Relaxed surfaces of InTeCl (P213)

Miller indices refer to the conventional cell with roughly a = 7.3 Å. A slab's termination, or an adsorbate's site, needn't be the most stable one. Unless it was free, the lattice is the bulk crystal's, which may come from another functional.

A (210) slab (16 Cl, 16 In and 16 Te atoms), relaxed in r2SCAN+rVV10 with the first 18 atoms held:
48
Lattice="7.2912 0 0 0 16.3037 0 0 0 28.0553" pbc="T T F"
Cl 0.752 0.336 11.389
In 3.005 8.438 11.538
Te 0.387 7.632 12.224
Te 4.033 0.52 12.571
In 6.651 16.017 13.257
Cl 4.397 7.816 13.406
Te 6.904 13.216 13.508
Cl 6.539 3.883 13.691
In 4.286 12.183 13.741
In 0.641 5.751 14.314
Cl 2.894 14.051 14.364
Te 3.258 4.718 14.547
Cl 0.752 10.118 14.649
In 3.005 1.917 14.799
Te 0.387 1.111 15.485
Te 4.033 10.302 15.831
In 6.651 9.496 16.517
Cl 4.397 1.294 16.667
Cl 6.441 2.725 6.098
Te 2.689 1.722 8.027
In 0.324 3.31 8.037
Cl 0.587 5.821 8.042
Te 0.136 13.626 8.601
Te 4.078 7.389 9.19
In 1.876 15.554 9.155
Cl 4.077 14.874 9.793
In 6.339 6.248 10.153
Cl 6.605 10.31 10.396
In 3.854 2.493 10.492
Te 6.458 3.41 10.519
In 0.57 12.275 10.987
Cl 2.395 4.243 11.226
Te 3.228 11.292 11.269
Te 6.873 6.642 16.787
Cl 6.04 13.691 16.83
In 4.216 5.659 17.069
Te 2.813 14.524 17.536
In 0.209 15.441 17.563
Cl 2.96 7.624 17.66
In 2.693 11.686 17.902
Cl 0.432 3.06 18.262
In 5.521 2.38 18.9
Te 0.433 10.545 18.865
Te 3.781 4.308 19.454
Cl 4.233 12.113 20.013
In 3.969 14.624 20.018
Te 6.335 16.212 20.029
Cl 2.796 15.21 21.957

A (211) slab (24 Cl, 24 In and 24 Te atoms), relaxed in r2SCAN+rVV10 with the first 22 atoms held:
72
Lattice="10.3113 0 0 0 12.6288 0 0 0 34.0412" pbc="T T F"
Cl 8.797 5.88 14.612
Cl 0 1.671 14.965
In 2.578 5.205 15.225
Cl 2.578 7.616 15.225
Te 2.578 11.958 15.225
Te 7.186 0.224 15.542
In 6.828 6.684 15.748
In 5.156 10.894 15.668
Te 5.156 4.433 16.081
Cl 9.248 10.09 16.1
Te 0.548 4.433 17.03
In 0.906 10.894 17.237
Cl 3.641 1.671 17.588
Cl 5.156 10.09 17.941
In 7.734 0.995 18.202
Cl 7.734 3.407 18.202
Te 7.734 7.748 18.202
Te 2.03 8.643 18.518
In 0 6.684 18.644
In 1.672 2.475 18.725
Te 0 0.224 19.058
Cl 4.093 5.88 19.077
Te 6.425 4.604 7.864
Cl 2.745 11.11 8.369
Cl 9.48 2.189 8.788
Te 2.747 7.172 9.116
Te 5.778 0.212 9.335
Cl 2.896 3.391 9.443
In 7.218 2.556 9.513
Te 6.748 8.723 9.593
In 4.096 9.586 9.587
In 5.333 6.116 9.779
Cl 9.32 6.074 10.079
In 3.495 1.24 10.309
Te 0.874 0.324 10.96
In 0.998 6.66 11.258
Cl 3.766 10.431 11.927
Te 7.807 3.543 12.17
Cl 5.22 5.747 12.159
In 7.731 9.387 12.171
Cl 8.052 11.773 12.309
Te 2.013 4.399 12.609
In 10.29 2.422 12.658
In 1.427 10.99 12.851
Cl 4.199 1.579 12.958
Te 0 8.597 13.059
Te 5.741 8.647 14.059
In 6.164 2.532 14.196
Te 5.793 0.167 20.099
In 6.008 6.783 20.233
Cl 8.712 10.149 20.399
Cl 10.259 5.69 20.919
In 2.747 9.535 21.105
Cl 2.61 11.94 21.168
Te 2.57 3.408 21.29
Te 7.012 4.367 21.274
In 5.106 2.318 21.756
In 7.048 11.017 21.93
Te 5.21 8.712 22.107
Cl 9.285 1.788 22.212
Te 0.545 8.685 22.575
In 1.131 1.984 23.283
In 8.59 5.263 23.288
Cl 7.905 7.409 24.046
Cl 5.167 1.817 24.063
In 0.012 10.769 24.44
Te 7.672 11.465 24.533
In 1.43 7.102 24.675
Te 0.292 4.474 24.935
Te 1.91 0.051 25.037
Cl 3.701 6.77 25.16
Cl 0.555 8.868 26.266
